Relaxed structures: Fm-3m Al(100) on P4/nmm PrOCl(001)

2 cells of Al(100) on 1 of PrOCl(001), with [010] along [100]; the film is strained by +2.3% and +2.3% in the plane and −2.2% along its normal. The learned potential PET-MAD placed the film on the substrate, for up to three pairs of terminations. DFT then relaxed up to 6 Å on each side of the interface, with the rest of the substrate held and the rest of the film rigid, and the same atoms of each slab alone.

The interface (Al12Cl6O6Pr6), relaxed in r2SCAN+rVV10:
30
Lattice="4.0679 0 0 0 4.0679 0 0 0 44.8" pbc="T T F"
Cl 2.034 0.002 6.656
Pr 0.004 2.033 8.079
O 0.006 0.001 9.309
O 2.038 2.034 9.306
Pr 2.035 0.001 10.53
Cl 0 2.034 11.903
Cl 2.034 0 13.651
Pr 0 2.034 14.98
O 0 0 16.179
O 2.034 2.034 16.179
Pr 2.034 0 17.378
Cl 0 2.034 18.707
Cl 2.034 0 20.454
Pr 0 2.034 21.773
O 0 0 22.974
O 2.034 2.034 22.974
Pr 2.034 0 24.172
Cl 0 2.034 25.526
Al 4.065 2.033 28.729
Al 2.031 4.066 28.745
Al 2.031 2.033 30.739
Al 4.065 4.066 30.739
Al 4.065 2.033 32.725
Al 2.031 4.067 32.732
Al 2.031 2.033 34.836
Al 4.065 4.067 34.836
Al 4.067 2.032 36.812
Al 2.033 4.066 36.812
Al 2.033 2.031 38.806
Al 4.067 4.065 38.806

The strained slab of Fm-3m Al(100) alone (Al12), relaxed in r2SCAN+rVV10:
12
Lattice="4.0679 0 0 0 4.0679 0 0 0 23.04" pbc="T T F"
Al 2.037 0.009 6.418
Al 0.003 2.043 6.418
Al 0.003 0.009 8.42
Al 2.037 2.043 8.42
Al 2.037 0.009 10.405
Al 0.003 2.043 10.405
Al 0.003 0.009 12.511
Al 2.037 2.043 12.511
Al 2.038 0.009 14.486
Al 0.004 2.042 14.486
Al 0.005 0.007 16.48
Al 2.039 2.041 16.48
